Relaxed structures from a DFT study of an O vacancy in a stack of amorphous HfO2 between Ru(0001) electrodes

They can include metastable forms and reference structures, such as a clean host or a free molecule. Learned potentials proposed many of the starting structures, and made any amorphous part.

A periodic cell (Hf43O85Ru75), relaxed in r2SCAN:
203
Lattice="9.7515 0 0 0.3751 9.7442 0 0.8912 0.2495 27.3937" pbc="T T T"
Ru 9.535 0.355 0.03
Ru 2.379 0.996 0.032
Ru 7.634 2.315 0.015
Ru 8.373 4.833 0.043
Ru 9.142 7.435 0.011
Ru 1.997 8.157 -0.001
Ru 0.462 2.859 0.111
Ru 3.902 0.522 2.034
Ru 6.515 1.178 2.012
Ru 4.641 3.132 2.014
Ru 2.77 5.102 1.974
Ru 5.386 5.76 1.975
Ru 8.006 6.377 2.025
Ru 0.896 7.015 2.015
Ru 3.535 7.677 1.992
Ru 6.158 8.333 1.979
Ru 8.761 8.971 2.047
Ru 9.139 1.812 2.116
Ru 2.021 2.471 2.139
Ru 7.277 3.766 2.113
Ru 9.906 4.442 2.107
Ru 1.654 9.624 2.053
Ru 5.767 4.255 4.145
Ru 9.52 0.302 4.22
Ru 2.415 0.95 4.2
Ru 5.046 1.598 4.172
Ru 7.651 2.231 4.202
Ru 0.518 2.905 4.204
Ru 3.154 3.603 4.171
Ru 8.412 4.879 4.185
Ru 1.299 5.527 4.188
Ru 3.907 6.17 4.161
Ru 6.517 6.831 4.177
Ru 9.17 7.472 4.191
Ru 2.036 8.108 4.187
Ru 4.67 8.76 4.177
Ru 7.27 9.409 4.186
Ru 4.677 3.135 6.244
Ru 2.025 2.484 6.305
Ru 7.26 3.765 6.268
Ru 9.919 4.412 6.32
Ru 2.789 5.111 6.303
Ru 5.405 5.733 6.344
Ru 8.034 6.376 6.286
Ru 3.538 7.68 6.323
Ru 1.643 9.632 6.34
Ru 3.9 0.521 6.353
Ru 6.548 1.186 6.367
Ru 9.156 1.824 6.383
Ru 0.906 7.028 6.36
Ru 6.14 8.343 6.354
Ru 8.765 8.984 6.38
Ru 3.244 3.58 8.255
Ru 8.383 4.866 8.266
Ru 2.455 1.002 8.408
Ru 5.02 1.679 8.365
Ru 7.682 2.328 8.438
Ru 0.593 2.868 8.406
Ru 5.788 4.212 8.356
Ru 6.586 6.837 8.414
Ru 9.168 7.403 8.38
Ru 2.03 8.131 8.371
Ru 4.61 8.775 8.42
Ru 9.52 0.246 8.476
Ru 1.256 5.465 8.473
Ru 3.903 6.152 8.492
Ru 7.205 9.476 8.454
O 7.56 6.928 10.376
O 6.484 0.129 10.564
O 1.621 2.283 10.575
O 8.761 3.119 10.569
O 1.283 5.106 10.684
O 3.713 5.908 10.747
Hf 2.958 3.726 10.873
Hf 8.877 5.193 10.891
Hf 2.037 7.157 10.874
O 9.598 9.779 10.97
Hf 5.688 6.201 11.1
Hf 4.507 0.171 11.18
O 4.273 2.191 11.518
O 2.978 8.923 11.547
Hf 9.749 1.774 11.598
O 9.829 7.162 11.635
Hf 8.071 8.558 11.557
O 6.96 4.767 11.651
O 5.76 8.078 11.928
O 3.241 4.159 12.856
O 9.252 4.639 12.942
O 2.17 7.012 13.114
O 5.284 5.909 13.19
O 7.934 6.873 13.181
O 4.152 0.402 13.287
O 1.637 1.607 13.343
O 7.521 9.337 13.426
O 8.869 1.823 13.488
Hf 2.664 9.209 13.587
Hf 4.282 2.502 13.658
O 6.133 3.036 13.747
Hf 7.203 4.679 13.715
Hf 9.96 6.547 13.731
Hf 6.161 7.744 13.981
Hf 3.458 5.795 14.255
O 10.3 8.701 14.344
Hf 10.326 2.894 14.566
O 1.378 4.913 14.579
O 4.189 7.917 14.554
Hf 8.239 0.469 14.878
O 4.113 4.174 15.233
O 6.7 6.072 15.223
O 8.529 3.902 15.3
O 4.214 1.596 15.614
O 2.56 9.612 15.599
O 9.48 6.57 15.789
O 6.396 8.608 15.859
O 2.482 6.688 16.018
O 9.698 1.592 16.06
O 7.15 1.482 16.249
O 1.82 3.064 16.278
Hf 4.52 9.412 16.321
Hf 1.208 8.367 16.52
O 8.845 8.904 16.549
Hf 1.229 5.115 16.648
Hf 7.602 7.039 16.752
Hf 3.932 3.125 16.926
Hf 7.842 3.312 17.085
O 5.823 3.544 17.709
O 5.225 6.515 17.725
O 3.362 8.575 17.686
O 2.971 4.748 17.772
O 7.774 5.317 17.856
Hf 7.342 0.234 17.982
O 5.307 0.491 17.957
Hf 0.92 1.94 17.986
O 9.834 3.929 17.952
O 0.981 6.667 18.046
O 0.998 9.659 18.168
O 2.962 1.805 18.293
Hf 3.27 6.7 18.377
O 8.352 1.964 18.539
O 7.445 8.055 18.515
Hf 5.962 5.184 19.019
Hf 4.333 0.889 19.716
Hf 9.537 5.522 19.662
O 2.449 7.618 20.022
O 4.251 5.961 20.088
O 8.566 9.748 20.071
O 1.521 4.889 20.248
O 7.356 6.121 20.208
Hf 10.746 9.007 20.182
O 10.39 1.601 20.304
O 5.487 8.751 20.311
O 9.487 7.442 20.416
O 8.562 3.944 20.461
O 6.112 1.448 20.644
O 5.795 4.021 20.647
Hf 7.415 8.091 20.703
Hf 8.303 2.005 20.829
O 3.208 9.786 20.765
O 3.593 2.566 20.873
Hf 3.072 4.587 21.38
Hf 4.014 7.787 21.375
Hf 7.087 5.038 21.984
Hf 1.976 1.46 22.079
O 5.93 6.894 22.124
Hf 5.31 2.503 22.246
O 1.218 9.313 22.173
O 2.891 6.305 22.44
O 7.311 3.032 22.482
O 8.907 5.75 22.499
O 8.928 1.332 22.74
O 1.919 3.456 22.695
O 7.691 8.646 22.713
O 4.742 4.313 22.897
O 3.938 1.214 22.963
O 4.097 8.383 23.335
Hf 9.417 9.138 23.558
O 6.951 5.364 24.078
Hf 6.192 7.502 24.1
O 10.395 7.477 24.126
O 1.713 1.297 24.153
Hf 2.659 6.952 24.335
Hf 7.977 2.255 24.392
O 5.958 2.393 24.416
Hf 9.153 5.833 24.447
O 9.344 3.712 24.474
Hf 3.582 0.301 24.747
Hf 1.615 3.26 24.778
Hf 5.331 4.342 24.948
O 1.597 5.357 25.026
O 4.619 6.349 25.02
O 7.946 7.413 25.141
O 8.428 0.435 25.155
O 5.71 9.129 25.22
O 3.554 3.519 25.273
O 2.674 8.652 25.394
Ru 5.923 1.907 27.336
Ru 2.07 5.708 27.308
Ru 4.764 6.39 27.267
Ru 7.489 7.063 27.263
Ru 5.565 9.046 27.313
Ru 8.216 9.724 27.304
Ru 3.938 3.763 27.365
Ru 6.706 4.448 27.375

A periodic cell (Hf43O85Ru75), relaxed in r2SCAN:
203
Lattice="9.7515 0 0 0.3751 9.7442 0 0.8912 0.2495 27.3937" pbc="T T T"
Ru 9.545 0.353 0.032
Ru 2.389 0.995 0.036
Ru 7.642 2.313 0.017
Ru 8.381 4.831 0.042
Ru 9.152 7.434 0.011
Ru 2.008 8.158 0.001
Ru 0.471 2.858 0.112
Ru 3.911 0.52 2.037
Ru 6.525 1.176 2.014
Ru 4.65 3.131 2.015
Ru 2.78 5.1 1.974
Ru 5.395 5.757 1.976
Ru 8.016 6.374 2.025
Ru 0.905 7.013 2.016
Ru 3.545 7.675 1.994
Ru 6.168 8.331 1.981
Ru 8.77 8.968 2.047
Ru 9.149 1.81 2.117
Ru 2.031 2.469 2.14
Ru 7.287 3.764 2.113
Ru 9.916 4.439 2.107
Ru 1.663 9.621 2.056
Ru 5.778 4.252 4.147
Ru 9.53 0.3 4.221
Ru 2.426 0.947 4.201
Ru 5.057 1.596 4.173
Ru 7.662 2.229 4.203
Ru 0.529 2.903 4.205
Ru 3.165 3.6 4.172
Ru 8.422 4.875 4.186
Ru 1.309 5.524 4.189
Ru 3.917 6.166 4.162
Ru 6.527 6.828 4.178
Ru 9.18 7.469 4.192
Ru 2.046 8.105 4.188
Ru 4.681 8.756 4.177
Ru 7.281 9.406 4.188
Ru 4.689 3.133 6.247
Ru 2.038 2.481 6.305
Ru 7.272 3.763 6.27
Ru 9.932 4.408 6.322
Ru 2.799 5.107 6.305
Ru 5.415 5.73 6.346
Ru 8.046 6.371 6.289
Ru 3.551 7.677 6.323
Ru 1.653 9.629 6.338
Ru 3.913 0.517 6.351
Ru 6.561 1.184 6.367
Ru 9.168 1.823 6.387
Ru 0.916 7.025 6.36
Ru 6.153 8.339 6.353
Ru 8.776 8.982 6.38
Ru 3.256 3.575 8.26
Ru 8.395 4.864 8.27
Ru 2.474 0.993 8.402
Ru 5.033 1.675 8.364
Ru 7.695 2.329 8.443
Ru 0.618 2.862 8.412
Ru 5.798 4.209 8.357
Ru 6.598 6.835 8.415
Ru 9.18 7.403 8.381
Ru 2.04 8.13 8.369
Ru 4.622 8.77 8.42
Ru 9.531 0.245 8.478
Ru 1.265 5.465 8.473
Ru 3.912 6.152 8.494
Ru 7.217 9.474 8.452
O 7.554 6.95 10.379
O 6.477 0.152 10.559
O 1.586 2.338 10.571
O 8.725 3.145 10.575
O 1.274 5.136 10.684
O 3.705 5.929 10.749
Hf 2.946 3.758 10.874
Hf 8.865 5.22 10.893
Hf 2.029 7.184 10.873
O 9.593 9.805 10.974
Hf 5.679 6.232 11.102
Hf 4.5 0.197 11.182
O 4.255 2.217 11.519
O 2.975 8.95 11.547
Hf 9.725 1.807 11.599
O 9.824 7.19 11.636
Hf 8.065 8.584 11.557
O 6.948 4.798 11.655
O 5.755 8.106 11.931
O 3.235 4.188 12.858
O 9.245 4.665 12.941
O 2.165 7.042 13.116
O 5.277 5.94 13.193
O 7.93 6.9 13.182
O 4.146 0.43 13.288
O 1.628 1.634 13.342
O 7.517 9.365 13.426
O 8.86 1.851 13.494
Hf 2.657 9.241 13.587
Hf 4.276 2.531 13.658
O 6.127 3.065 13.746
Hf 7.197 4.708 13.718
Hf 9.955 6.576 13.732
Hf 6.157 7.773 13.984
Hf 3.453 5.825 14.256
O 10.294 8.729 14.346
Hf 10.32 2.922 14.566
O 1.372 4.941 14.579
O 4.186 7.949 14.557
Hf 8.233 0.495 14.882
O 4.11 4.204 15.235
O 6.696 6.102 15.226
O 8.525 3.931 15.301
O 4.211 1.625 15.615
O 2.555 9.642 15.599
O 9.477 6.599 15.791
O 6.395 8.638 15.859
O 2.479 6.716 16.017
O 9.694 1.622 16.063
O 7.147 1.511 16.254
O 1.818 3.092 16.278
Hf 4.517 9.441 16.321
Hf 1.206 8.394 16.522
Hf 1.227 5.143 16.648
O 8.843 8.933 16.554
Hf 7.598 7.067 16.755
Hf 3.932 3.154 16.927
Hf 7.842 3.34 17.087
O 5.822 3.573 17.712
O 5.229 6.545 17.73
O 3.36 8.599 17.683
O 2.97 4.777 17.771
O 7.774 5.345 17.857
Hf 7.341 0.263 17.988
O 5.305 0.516 17.959
Hf 0.92 1.968 17.986
O 9.835 3.957 17.953
O 0.981 6.696 18.047
O 1 9.687 18.169
O 2.962 1.834 18.294
Hf 3.274 6.725 18.38
O 8.354 1.993 18.543
O 7.446 8.084 18.519
Hf 5.965 5.211 19.024
Hf 4.334 0.916 19.719
Hf 9.541 5.551 19.661
O 2.455 7.644 20.024
O 4.254 5.983 20.092
O 8.57 9.775 20.075
O 1.524 4.917 20.25
O 7.363 6.147 20.21
Hf 1 9.034 20.183
O 10.394 1.626 20.307
O 5.491 8.777 20.316
O 9.493 7.47 20.419
O 8.573 3.973 20.468
O 6.116 1.474 20.642
O 5.809 4.046 20.649
Hf 7.42 8.117 20.707
Hf 8.309 2.032 20.831
O 3.211 9.812 20.766
O 3.598 2.595 20.874
Hf 3.069 4.612 21.388
Hf 4.019 7.81 21.379
Hf 7.102 5.062 21.986
Hf 1.981 1.483 22.083
O 5.936 6.916 22.125
Hf 5.316 2.529 22.245
O 1.224 9.335 22.176
O 2.892 6.333 22.444
O 7.319 3.056 22.484
O 8.917 5.78 22.506
O 8.934 1.355 22.743
O 1.919 3.478 22.699
O 7.698 8.666 22.718
O 4.741 4.335 22.898
O 3.945 1.237 22.96
O 4.105 8.406 23.338
Hf 9.425 9.161 23.559
O 6.957 5.381 24.079
Hf 6.199 7.52 24.103
O 10.402 7.502 24.144
O 1.722 1.317 24.155
Hf 2.667 6.975 24.341
Hf 7.982 2.276 24.394
O 5.964 2.41 24.413
O 9.349 3.733 24.479
Hf 9.16 5.854 24.454
Hf 3.595 0.325 24.748
Hf 1.62 3.279 24.785
Hf 5.336 4.36 24.949
O 1.61 5.374 25.027
O 4.625 6.366 25.021
O 7.949 7.426 25.149
O 8.436 0.456 25.157
O 5.718 9.146 25.224
O 3.562 3.528 25.271
O 2.689 8.676 25.398
Ru 5.931 1.906 27.339
Ru 2.079 5.708 27.308
Ru 4.772 6.391 27.268
Ru 7.497 7.062 27.265
Ru 5.574 9.046 27.316
Ru 8.224 9.722 27.307
Ru 3.947 3.762 27.364
Ru 6.714 4.447 27.375

A periodic cell (Hf43O85Ru75), relaxed in HSE06:
203
Lattice="9.7515 0 0 0.3751 9.7442 0 0.8912 0.2495 27.3937" pbc="T T T"
Ru 4.943 1.639 0.002
Ru 2.952 3.494 0.006
Ru 5.73 4.17 0.047
Ru 9.037 7.405 0.05
Ru 1.913 8.15 0.033
Ru 9.433 0.338 0.074
Ru 2.282 0.971 0.073
Ru 7.529 2.307 0.067
Ru 0.365 2.842 0.14
Ru 8.272 4.812 0.097
Ru 6.42 1.162 2.039
Ru 4.531 3.116 2.03
Ru 2.669 5.083 1.99
Ru 5.284 5.747 2.008
Ru 7.907 6.355 2.048
Ru 0.797 7.002 2.031
Ru 3.428 7.658 2.011
Ru 6.053 8.317 2.011
Ru 3.795 0.5 2.052
Ru 9.038 1.802 2.132
Ru 9.8 4.419 2.125
Ru 8.658 8.949 2.065
Ru 1.555 9.606 2.063
Ru 1.915 2.459 2.153
Ru 7.18 3.736 2.159
Ru 5.649 4.249 4.135
Ru 9.411 0.28 4.207
Ru 2.306 0.934 4.189
Ru 4.94 1.576 4.174
Ru 7.534 2.208 4.199
Ru 0.411 2.885 4.197
Ru 3.033 3.601 4.165
Ru 8.301 4.873 4.189
Ru 1.211 5.533 4.177
Ru 3.801 6.138 4.167
Ru 6.41 6.807 4.171
Ru 9.062 7.448 4.189
Ru 1.916 8.09 4.191
Ru 4.558 8.743 4.177
Ru 7.155 9.396 4.177
Ru 4.548 3.133 6.222
Ru 3.775 0.495 6.31
Ru 6.413 1.149 6.322
Ru 9.052 1.795 6.312
Ru 1.911 2.459 6.282
Ru 7.125 3.761 6.257
Ru 9.811 4.421 6.277
Ru 2.67 5.08 6.303
Ru 5.299 5.71 6.335
Ru 7.918 6.36 6.278
Ru 0.786 7.013 6.343
Ru 3.421 7.662 6.299
Ru 6.023 8.313 6.33
Ru 1.519 9.609 6.311
Ru 8.659 8.971 6.356
Ru 2.328 0.927 8.332
Ru 4.87 1.659 8.298
Ru 7.495 2.279 8.279
Ru 0.392 2.905 8.317
Ru 3.08 3.532 8.256
Ru 5.63 4.146 8.292
Ru 8.312 4.739 8.287
Ru 1.938 8.133 8.325
Ru 1.196 5.473 8.425
Ru 3.793 6.114 8.444
Ru 6.484 6.822 8.382
Ru 8.981 7.415 8.359
Ru 4.486 8.78 8.374
Ru 7.088 9.459 8.397
Ru 9.436 0.252 8.464
O 8.809 3.541 10.037
O 7.679 7.074 10.225
O 6.524 0.277 10.531
O 1.294 5.275 10.6
O 3.744 5.92 10.701
O 9.216 0.198 10.79
Hf 2.858 3.78 10.933
Hf 8.96 5.508 10.897
Hf 2.14 7.276 10.856
Hf 5.717 6.254 11.014
Hf 4.548 0.217 11.145
Hf 9.332 2.062 11.322
O 4.171 2.185 11.501
O 1.366 2.609 11.466
O 7.058 4.868 11.546
Hf 8.13 8.681 11.476
O 9.925 7.347 11.619
O 3.065 8.974 11.642
O 5.896 8.119 11.827
O 3.354 4.218 12.849
O 9.304 4.751 12.835
O 5.369 5.976 13.117
O 8.011 6.936 13.075
O 2.225 6.978 13.098
O 4.427 0.362 13.276
O 9.127 1.838 13.362
O 7.673 9.409 13.379
O 6.207 3.099 13.62
Hf 4.323 2.488 13.656
Hf 7.256 4.748 13.652
Hf 10.038 6.605 13.732
Hf 2.858 9.293 13.697
O 2.196 1.632 13.835
Hf 6.24 7.838 13.905
Hf 3.562 5.834 14.222
O 10.44 8.753 14.362
Hf 0.808 2.907 14.489
O 4.273 7.909 14.484
O 1.456 4.956 14.586
Hf 8.391 0.544 14.837
O 6.79 6.152 15.14
O 8.586 3.926 15.221
O 4.193 4.194 15.215
O 4.366 1.623 15.647
O 9.579 6.622 15.782
O 6.438 8.64 15.827
O 2.713 9.468 15.779
O 9.857 1.615 15.978
O 2.614 6.757 16.079
O 7.304 1.527 16.205
O 1.924 3.125 16.312
Hf 4.677 9.489 16.426
Hf 1.169 8.337 16.492
O 8.875 8.94 16.48
Hf 1.375 5.153 16.667
Hf 7.563 7.064 16.77
Hf 4.044 3.172 16.926
Hf 7.961 3.372 17.029
O 5.95 3.591 17.673
O 5.408 6.534 17.68
O 3.128 4.82 17.785
Hf 1.014 1.958 17.946
O 9.934 3.976 17.928
O 7.872 5.356 17.862
Hf 7.491 0.286 17.968
O 5.51 0.644 17.972
O 1.095 6.721 18.042
O 3.846 8.76 18.056
O 1.087 9.65 18.14
O 3.055 1.84 18.276
Hf 3.406 6.816 18.372
O 8.508 1.998 18.488
O 7.533 8.117 18.513
Hf 6.049 5.189 19.023
Hf 4.385 0.817 19.677
Hf 9.603 5.518 19.677
O 2.505 7.599 20.04
O 4.337 6.016 20.052
O 8.656 9.776 20.068
O 7.391 6.148 20.238
Hf 1.075 9.017 20.183
O 10.464 1.596 20.32
O 1.571 4.859 20.274
O 8.568 3.957 20.429
O 9.551 7.448 20.41
O 5.574 8.753 20.38
O 6.174 1.451 20.652
O 5.768 4.052 20.662
Hf 7.504 8.119 20.72
Hf 8.361 2.017 20.839
O 3.261 9.759 20.793
O 3.645 2.513 20.891
Hf 3.165 4.575 21.363
Hf 4.07 7.786 21.407
Hf 7.082 5.053 22.016
Hf 2.052 1.462 22.082
O 5.95 6.896 22.191
O 1.26 9.32 22.181
Hf 5.35 2.467 22.25
O 2.96 6.277 22.449
O 7.342 3.042 22.484
O 8.897 5.737 22.539
O 8.947 1.34 22.749
O 2.011 3.457 22.71
O 7.772 8.625 22.739
O 4.787 4.281 22.924
O 3.988 1.187 23.012
O 4.095 8.36 23.382
Hf 9.484 9.157 23.57
O 6.954 5.355 24.118
O 10.392 7.45 24.135
O 1.738 1.3 24.159
Hf 6.188 7.48 24.174
Hf 2.663 6.925 24.35
Hf 8.012 2.254 24.405
O 6.002 2.392 24.437
O 9.379 3.709 24.482
Hf 9.143 5.822 24.488
Hf 3.557 0.264 24.781
Hf 1.645 3.264 24.784
Hf 5.348 4.312 24.978
O 1.601 5.356 25.092
O 4.614 6.325 25.076
O 8.473 0.44 25.178
O 7.923 7.372 25.239
O 3.564 3.528 25.323
O 5.679 9.105 25.291
O 2.649 8.612 25.427
Ru 1.975 5.676 27.339
Ru 4.677 6.369 27.304
Ru 7.406 7.047 27.322
Ru 5.469 9.023 27.364
Ru 8.128 9.706 27.355
